Relaxed structures: amorphous Hf43La39Al18 oxide

A learned potential made each cell by melting and quenching, and DFT then relaxed it at 0 K.

A cell of the glass, with its volume free (Al7Hf16La15O65), relaxed in r2SCAN+rVV10:
103
Lattice="11.2895 0 0 0 11.2895 0 0 0 11.2895" pbc="T T T"
O 0.015 3.09 0.318
O 2.778 5.302 0.324
O 9.26 5.101 0.668
O 10.825 8.762 0.745
O 5.744 5.887 0.79
La 5.607 8.284 0.894
O 8.369 7.86 1.046
Hf 9.049 9.808 0.991
O 4.395 3.207 1.118
O 7.135 10.398 1.051
Hf 10.235 6.853 1.197
La 3.431 0.983 1.318
O 10.153 0.338 1.404
La 8.621 2.363 1.49
O 3.278 7.936 1.51
Al 0.481 2.982 2.003
Hf 2.55 6.046 2.243
O 0.671 6.501 2.175
O 1.741 10.216 2.245
O 4.62 10.303 2.171
O 1.178 1.419 2.435
La 7.412 5.849 2.568
O 10.191 3.133 2.833
Al 4.737 3.479 2.831
O 1.512 4.109 2.853
O 6.512 3.662 2.997
Hf 0.025 10.961 3.04
O 6.098 7.595 3.148
O 7.646 1.302 3.216
O 9.588 6.798 3.234
O 9.429 9.815 3.175
Hf 3.282 9.316 3.259
O 4.045 1.988 3.427
O 3.921 4.945 3.518
La 6.818 10.411 3.619
O 2.83 7.439 3.921
La 10.912 4.902 4.273
O 0.394 8.805 4.41
Hf 7.389 2.705 4.673
O 4.817 9.117 4.661
O 0.152 0.478 4.812
La 2.165 1.937 4.767
Hf 9.641 8.356 4.769
O 7.108 5.72 4.967
O 2.861 10.698 4.998
Al 1.499 7.58 5.062
Al 3.22 5.287 5.152
O 1.522 5.827 5.217
O 7.677 8.584 5.187
O 8.915 3.906 5.333
Hf 5.963 7.427 5.258
O 5.979 0.045 5.526
O 8.171 1.296 5.903
O 9.936 6.602 5.949
O 5.949 2.643 6.009
O 0.471 3.341 6.083
O 4.363 6.251 6.079
O 3.138 3.842 6.188
Hf 4.447 10.367 6.296
O 10.105 9.244 6.588
Hf 8.365 5.456 6.663
O 1.683 8.054 6.73
La 0.962 10.415 6.702
Al 6.603 1.093 6.86
La 9.884 2.3 6.996
O 5.403 8.678 7.007
O 1.992 1.351 7.328
O 6.786 6.535 7.316
La 5.144 4.253 7.572
O 7.609 3.948 7.742
O 5.065 0.569 7.78
Hf 1.727 3.439 7.755
O 7.53 10.138 8.02
O 3.13 10.177 7.956
O 10.513 0.377 8.084
La 11.12 7.114 8.128
La 3.572 7.572 8.092
Hf 6.972 8.261 8.343
O 9.754 5.155 8.414
O 7.42 1.46 8.453
Hf 9.531 9.935 8.462
O 1.665 5.322 8.596
O 8.895 7.96 8.801
Hf 3.345 0.817 8.904
O 3.369 2.897 8.92
O 0.095 3.01 8.967
O 0.102 9.302 9.115
Al 7.524 3.018 9.207
O 4.402 5.71 9.301
O 2.265 7.568 9.947
O 5.849 8.743 9.876
O 6.081 3.531 9.981
La 6.584 11.168 10.009
Hf 10.296 4.368 10.245
La 11.045 1.046 10.333
O 8.879 2.827 10.297
Al 1.852 5.91 10.261
O 1.924 0.314 10.421
O 9.085 10.647 10.386
O 4.523 0.573 10.574
O 0.094 6.087 10.687
Hf 4.751 4.634 10.984
La 1.559 9.28 11.144

A cell of the glass, with its volume free (Al6Hf16La14O62), relaxed in r2SCAN+rVV10:
98
Lattice="11.068 0 0 0 11.068 0 0 0 11.068" pbc="T T T"
O 8.801 2.601 0.145
O 6.183 4.238 0.196
O 5.199 6.97 0.185
La 1.624 10.273 0.224
Al 7.126 10.117 0.334
O 0.779 4.342 0.602
O 10.388 7.483 0.633
O 5.384 9.75 0.582
O 3.017 8.445 0.668
O 3.651 4.269 0.986
O 3.387 0.774 1.151
O 8.575 5.424 1.339
La 1.706 6.371 1.28
O 10.91 1.275 1.389
Al 5.291 4.464 1.651
O 8.018 10.459 1.784
La 1.716 2.744 1.911
Hf 4.672 8.041 1.852
Hf 9.974 10.6 2.167
Hf 9.196 7.126 2.295
O 0.813 9.767 2.309
O 7.135 7.86 2.502
O 5.325 5.968 2.593
La 8.565 3.32 2.667
O 6.076 3.502 2.908
O 3.081 7.333 3.031
O 1.853 4.744 3.119
O 10.884 6.441 3.188
O 9.594 8.905 3.329
La 3.681 0.198 3.585
Al 6.631 6.588 3.607
O 4.937 9.181 3.58
O 9.43 0.709 3.703
O 10.653 3.3 3.735
O 1.491 1.14 3.829
O 5.981 0.747 3.855
O 8.254 6.039 4.012
La 7.32 9.912 4.14
La 0.775 8.551 4.25
O 3.794 2.587 4.413
La 3.627 5.38 4.364
Hf 0.417 4.992 4.594
Hf 5.953 2.515 4.695
Hf 10.93 1.444 4.799
O 7.866 2.944 4.96
O 5.695 6.866 5.061
O 2.696 9.696 5.152
O 1.518 6.661 5.325
Hf 4.253 8.424 5.613
Al 8.664 6.523 5.715
O 1.956 4.145 5.89
O 10.163 5.645 5.991
O 8.267 8.205 5.996
O 5.133 4.072 6.061
O 5.812 9.46 6.136
O 10.796 10.839 6.121
O 10.775 2.611 6.407
Hf 3.473 2.77 6.436
O 5.091 1.443 6.462
O 7.829 0.049 6.618
O 3.823 6.444 6.558
O 7.594 5.551 6.688
O 2.128 1.401 7
Hf 5.673 5.786 7.038
La 8.767 3.608 7.151
Al 9.483 11.062 7.301
O 3.317 8.645 7.449
Al 6.356 0.734 7.473
La 1.818 10.232 7.544
La 1.649 5.949 7.613
Hf 7.249 9.084 7.592
O 7.096 2.135 8.215
Hf 0.843 2.536 8.151
O 6.188 7.496 8.24
O 9.17 9.636 8.272
O 2.767 3.608 8.363
O 10.005 1.268 8.471
O 0.031 4.287 8.5
O 6.037 10.469 8.604
O 5.335 5.038 8.866
O 9.423 6.818 9.164
O 8.093 4.268 9.344
O 0.769 8.971 9.337
La 4.147 8.24 9.58
O 3.308 10.586 9.606
O 2.742 6.035 9.783
Hf 9.886 8.562 9.896
O 0.963 1.659 9.995
O 4.8 2.367 9.986
Hf 3.881 4.325 9.971
Hf 6.964 2.738 10.116
La 7.12 6.32 10.255
La 10.051 4.972 10.501
O 7.85 8.774 10.493
Hf 10.142 1.27 10.573
Hf 4.675 0.481 10.685
O 6.776 0.76 10.848
O 10.095 10.402 11.055

A cell of the glass, with its volume free (Al7Hf16La15O65), relaxed in r2SCAN+rVV10:
103
Lattice="11.2583 0 0 0 11.2583 0 0 0 11.2583" pbc="T T T"
Hf 6.475 3.753 0.293
Hf 6.271 9.426 0.29
O 1.64 9.944 0.298
O 6.643 1.729 0.534
Hf 7.988 6.614 0.527
O 3.106 1.245 0.619
O 10.125 11.039 0.664
La 4.351 6.491 0.76
O 8.195 4.736 1.164
O 5.18 10.858 1.245
Hf 9.347 9.414 1.41
O 11.128 2.365 1.462
O 6.522 7.64 1.47
Al 11.223 6.536 1.649
O 9.598 7.39 1.71
O 5.523 4.59 1.816
La 2.144 3.244 2.047
O 7.573 10.118 1.964
O 11.144 4.899 2.203
La 2.926 10.3 2.167
Hf 6.802 0.808 2.392
O 2.834 5.434 2.422
Hf 10.361 0.798 2.454
O 8.543 1.672 2.627
O 3.865 7.972 2.641
O 1.12 0.517 2.705
O 0.967 7.536 2.696
O 10.084 10.019 3.175
Al 2.56 6.936 3.29
O 5.54 1.977 3.38
La 6.284 8.632 3.837
La 10.175 3.824 3.915
La 5.902 4.37 4.055
O 4.425 10.2 4.14
O 1.217 3.09 4.229
O 3.089 1.418 4.251
O 10.483 1.187 4.51
O 1.838 9.955 4.51
O 6.784 11.22 4.452
O 6.895 6.461 4.632
La 11.109 8.364 4.678
Hf 1.159 0.568 4.764
O 7.995 3.748 4.84
Hf 4.874 0.763 4.932
O 2.433 7.35 5.046
O 3.858 4.702 5.171
O 10.12 6.092 5.216
O 8.529 8.668 5.188
Hf 2.666 3.171 5.584
Hf 3.404 9.136 5.638
La 8.79 11.061 5.709
O 5.241 8.382 5.898
Hf 8.256 6.865 6.014
O 11.138 10.237 6.132
O 4.723 2.353 6.248
O 10.275 3.527 6.408
O 1.874 1.428 6.538
Al 8.508 3.529 6.471
O 1.528 4.42 6.708
O 3.946 10.985 6.667
La 3.453 6.083 7.049
O 7.549 2.237 7.154
Hf 10.925 5.559 7.162
O 8.569 5.098 7.299
O 9.898 7.385 7.382
Al 5.842 2.727 7.569
O 3.269 8.498 7.579
O 9.895 0.66 7.689
O 5.798 4.49 7.743
O 7.203 7.286 7.864
Al 11.014 10.562 7.859
Al 2.909 0.547 7.985
La 0.256 2.438 8.037
O 7.984 9.927 8.01
O 1.174 6.674 8.119
La 5.533 9.456 8.213
O 1.281 11.136 8.523
Hf 7.225 5.388 8.848
O 5.686 1.649 8.918
O 2.735 2.072 8.933
O 10.984 4.606 8.945
Hf 8.927 8.351 8.88
O 3.206 4.964 9.088
O 10.651 9.367 9.092
La 8.144 1.103 9.341
O 3.774 10.927 9.384
La 2.038 8.902 9.575
Al 3.181 3.434 9.9
O 7.792 3.638 9.865
Hf 1.375 5.649 9.872
O 8.73 6.461 9.915
O 10.325 1.965 10.005
O 6.454 10.813 10.157
O 5.025 8.439 10.392
Hf 4.801 0.956 10.678
O 6.313 5.718 10.685
O 4.638 3.161 10.809
O 2.484 7.025 10.782
O 1.704 3.784 10.878
O 8.233 8.757 10.947
La 0.99 0.767 10.968
La 10.131 3.938 11.206
O 11.228 6.212 11.195

A cell of the glass, with its volume free (Al7Hf16La15O65), relaxed in r2SCAN+rVV10:
103
Lattice="11.3908 0 0 0 11.3908 0 0 0 11.3908" pbc="T T T"
Hf 3.012 2.079 0.147
O 8.024 9.75 0.23
Hf 0.552 0.035 0.365
O 8.274 1.469 0.535
Al 10.679 3.311 0.607
O 0.382 4.725 0.752
O 6.931 7.336 0.811
O 5.059 2.315 0.916
Hf 2.379 5.062 1.014
O 4.074 6.386 1.027
O 3.546 9.038 1.063
Hf 8.204 5.53 1.252
O 2.309 0.4 1.392
O 11.226 1.877 1.509
O 9.414 3.894 1.748
O 2.494 3.197 1.803
O 10.917 10.39 1.804
O 5.265 11.095 1.798
O 9.473 6.635 2.314
Al 5.302 1.369 2.387
Hf 5.61 6.902 2.382
La 8.779 8.87 2.513
Hf 3.482 10.423 2.514
O 6.744 5.355 2.621
La 9.126 1.378 2.771
O 1.878 5.74 2.875
O 6.782 1.954 3.06
La 10.914 5.091 3.297
O 3.922 1.168 3.501
La 1.409 1.78 3.472
O 6.724 8.2 3.461
Al 0.022 10.119 3.512
O 1.774 10.185 3.729
O 8.299 10.783 3.891
O 4.481 6.49 4.006
O 10.588 8.699 4.092
O 10.982 0.285 4.231
O 4.229 9.65 4.187
O 11.246 3.067 4.627
Hf 2.619 6.148 4.721
Al 6.746 2.331 4.757
La 6.426 9.943 5.037
O 5.447 3.45 5.143
O 8.433 2.403 5.223
O 9.461 5.293 5.225
O 2.426 3.049 5.345
O 0.809 5.455 5.384
O 1.794 7.807 5.442
Hf 4.043 1.886 5.517
O 5.96 0.94 5.559
Hf 2.741 9.625 5.606
La 5.918 5.74 5.765
O 2.958 0.209 5.986
La 10.681 7.215 6.019
Al 9.004 3.86 6.132
La 9.704 0.292 6.199
Hf 0.792 3.709 6.435
O 3.524 5.493 6.403
O 6.808 8.109 6.704
O 4.09 8.473 6.654
O 10.161 9.372 6.905
O 7.533 4.326 6.995
O 7.781 10.602 6.989
O 10.294 3.191 7.237
O 4.216 2.03 7.53
O 1.794 9.62 7.51
O 9.079 6.891 7.837
Hf 8.426 8.799 7.843
O 11.382 0.246 7.967
La 6.454 1.108 7.957
O 1.366 2.485 7.975
La 2.4 7.199 8.014
O 1.21 5.135 8.079
O 5.363 6.143 8.233
Hf 5.361 8.338 8.178
La 2.549 0.413 8.417
O 5.254 10.34 8.45
La 3.805 4.059 8.5
O 0.245 7.692 8.546
O 8.882 1.23 8.698
Hf 0.014 9.689 8.653
Hf 10.916 2.016 8.991
La 7.46 5.365 9.026
O 6.005 3.157 9.342
O 7.067 8.266 9.429
O 9.44 9.681 9.438
O 4.064 8.176 9.842
La 11.208 5.858 9.965
O 6.696 0.592 10.212
O 3.915 0.712 10.343
O 10.381 3.523 10.262
O 1.077 10.138 10.312
Hf 8.637 0.014 10.444
O 1.344 1.623 10.471
O 10.468 0.683 10.597
O 3.117 3.933 10.724
O 1.937 6.649 10.913
O 8.997 6.658 10.861
Al 7.942 8.102 10.944
La 5.208 10.293 10.887
Hf 6.658 2.51 11.128
O 7.46 4.319 11.192
Al 3.332 7.635 11.368

A cell of the glass, with its volume free (Al6Hf16La14O62), relaxed in r2SCAN+rVV10:
98
Lattice="11.1462 0 0 0 11.1462 0 0 0 11.1462" pbc="T T T"
O 8.086 2.513 0.049
O 8.3 7.967 0.123
La 4.309 9.574 0.198
La 9.632 5.782 0.478
Hf 7.271 0.785 0.654
O 1.891 9.192 1.043
Hf 0.24 10.505 1.13
O 9.18 10.649 1.079
O 3.55 0.593 1.205
Al 5.777 6.125 1.227
O 2.017 3.278 1.267
O 7.304 5.127 1.309
O 0.827 6.38 1.292
O 4.578 4.827 1.413
O 5.743 7.862 1.515
Hf 2.594 5.177 1.74
O 6.428 10.416 1.734
Al 2.425 1.719 2.015
O 6.156 1.851 2.098
O 0.981 0.741 2.427
O 3.213 7.081 2.545
La 8.123 8.898 2.484
Hf 4.923 0.306 2.738
O 9.104 6.442 2.733
O 4.052 9.46 2.703
O 0.045 9.252 2.922
Al 7.668 5.479 3.028
Al 4.805 7.756 3.03
Hf 2.088 8.717 3.108
O 6.029 6.203 3.279
O 3.541 1.745 3.472
O 2.947 4.646 3.615
La 5.074 3.725 3.671
O 8.76 10.667 4.196
O 7.69 4.46 4.439
O 2.296 10.068 4.589
O 5.383 10.926 4.626
La 0.045 11.102 4.58
La 10.444 6.796 4.703
O 8.202 8.001 4.738
O 4.87 7.968 4.788
O 1.589 7.627 4.949
O 10.421 1.951 5.348
O 0.262 4.782 5.268
Al 5.213 9.477 5.551
O 5.625 2.37 5.672
La 3.445 0.95 5.795
La 8.104 2.428 5.793
O 4.934 4.885 5.839
La 2.572 5.45 5.839
La 6.545 6.557 5.861
Hf 8.456 9.746 5.868
O 10.396 9.137 6.13
O 2.399 2.985 6.228
Hf 0.394 3.162 6.504
Hf 2.295 8.979 6.476
O 6.623 9.157 6.524
O 4.051 9.899 6.788
O 1.482 11.005 6.753
O 8.097 0.345 6.929
O 9.834 6.648 7.024
Hf 4.984 3.384 7.325
O 3.116 7.274 7.313
O 9.559 3.473 7.467
O 0.838 4.71 7.863
O 4.487 1.47 8.04
Hf 10.508 8.325 8.027
O 5.846 6.758 8.071
O 0.636 1.896 8.316
O 6.666 3.406 8.254
O 3.691 4.692 8.28
O 1.265 8.963 8.251
La 6.273 10.829 8.295
Hf 10.09 5.187 8.442
O 8.532 8.525 8.623
O 10.289 10.321 8.734
Hf 1.092 11.087 8.779
Hf 3.988 6.538 9.002
La 9.597 1.926 9.455
O 11.033 6.835 9.505
O 8.374 5.706 9.552
Hf 7.072 7.318 9.585
O 2.9 0.007 9.671
Al 4.098 1.268 9.822
La 1.843 3.662 9.793
O 6.048 9.062 9.768
O 8.032 0.126 9.946
O 3.145 8.091 10.03
O 10.534 4.073 10.162
O 3.993 2.904 10.3
Hf 9.102 9.628 10.333
O 5.642 0.74 10.518
La 6.144 3.725 10.637
O 2.567 5.758 10.621
O 5.601 6.191 10.551
O 0.234 0.578 10.672
Hf 1.371 7.548 10.843
O 10.904 8.94 10.942

A cell of the glass, with its volume free (Al7Hf16La15O65), relaxed in r2SCAN+rVV10:
103
Lattice="11.2968 0 0 0 11.2968 0 0 0 11.2968" pbc="T T T"
O 3.688 9.861 0.179
O 0.434 10.262 0.262
O 9.218 2.967 0.543
O 10.86 4.814 0.547
O 3.661 1.643 0.616
O 6.331 7.907 0.617
Hf 10.185 6.932 0.759
O 0.388 1.307 1.045
La 2.085 5.779 1.121
O 6.525 2.465 1.229
Hf 4.392 8.235 1.235
Hf 10.304 10.854 1.646
La 6.595 5.062 1.671
O 10.046 8.732 1.695
La 2.299 10.971 1.689
Al 4.925 1.914 1.776
O 1.577 3.422 1.773
Hf 10.804 3.044 1.908
O 4.3 6.318 1.898
O 8.278 10.61 1.901
O 8.744 6.122 2.094
O 2.267 8.367 2.082
O 5.178 0.315 2.433
O 0.144 6.515 2.467
O 9.858 1.403 2.994
O 4.569 3.159 2.966
O 5.086 8.839 3.028
La 7.748 8.536 3.075
O 0.288 10.337 3.126
Hf 0.546 8.327 3.337
La 7.433 0.907 3.425
O 10.724 4.158 3.479
Al 9.967 5.793 3.453
O 5.906 5.418 3.894
O 2.828 11.055 3.998
O 7.201 3.125 4.166
La 2.376 3.343 4.234
O 9.962 7.552 4.181
Hf 4.826 10.588 4.183
Al 5.565 3.754 4.324
O 2.335 5.591 4.271
La 4.303 6.917 4.44
O 6.879 10.247 4.479
Al 10.301 1.388 4.741
O 8.742 5.326 4.723
O 0.715 1.586 4.8
O 5.48 1.062 4.992
O 1.524 7.987 5.036
Al 1.781 0.296 5.308
O 7.257 7.772 5.317
Al 8.271 3.809 5.365
O 9.564 0.043 5.598
O 9.549 2.662 5.731
O 4.55 3.639 5.738
O 4.369 9.263 5.707
Hf 8.964 6.939 5.955
Hf 1.463 6.101 6.172
O 2.883 1.207 6.289
O 1.826 4.058 6.324
O 1.086 10.361 6.336
O 10.77 5.811 6.395
Hf 4.64 1.839 6.692
O 3.336 6.822 6.683
Hf 2.586 8.904 6.776
O 7.409 3.678 6.916
O 9.872 8.449 6.921
La 6.562 9.365 6.913
Hf 10.44 10.311 7.2
La 8.102 1.331 7.513
La 11.288 3.395 7.502
O 5.861 0.413 7.603
O 8.271 6.327 7.76
O 1.28 7.874 7.843
O 10.509 1.033 8.143
O 8.452 10.417 8.093
O 1.175 5.284 8.338
La 3.454 4.72 8.401
O 3.343 9.752 8.402
O 5.624 5.652 8.523
O 4.183 2.474 8.563
Hf 7.485 4.734 8.671
La 10.638 6.829 8.716
O 9.596 4.51 9.11
O 6.365 8.611 9.121
O 11.169 9.971 9.077
O 7.617 2.692 9.449
La 4.404 0.234 9.662
Hf 11.268 0.476 10.034
O 1.977 0.764 10.091
O 0.172 2.713 10.059
Hf 5.78 6.988 10.05
La 1.88 8.869 10.084
La 8.079 9.586 10.421
O 9.125 7.493 10.493
O 6.601 0.156 10.601
Al 10.176 3.818 10.579
O 3.887 7.2 10.647
O 2.749 4.26 10.66
O 6.964 5.388 10.662
O 9.4 0.376 10.997
O 0.598 7.105 10.953
Hf 7.739 1.683 11.107
Hf 1.999 2.561 11.211
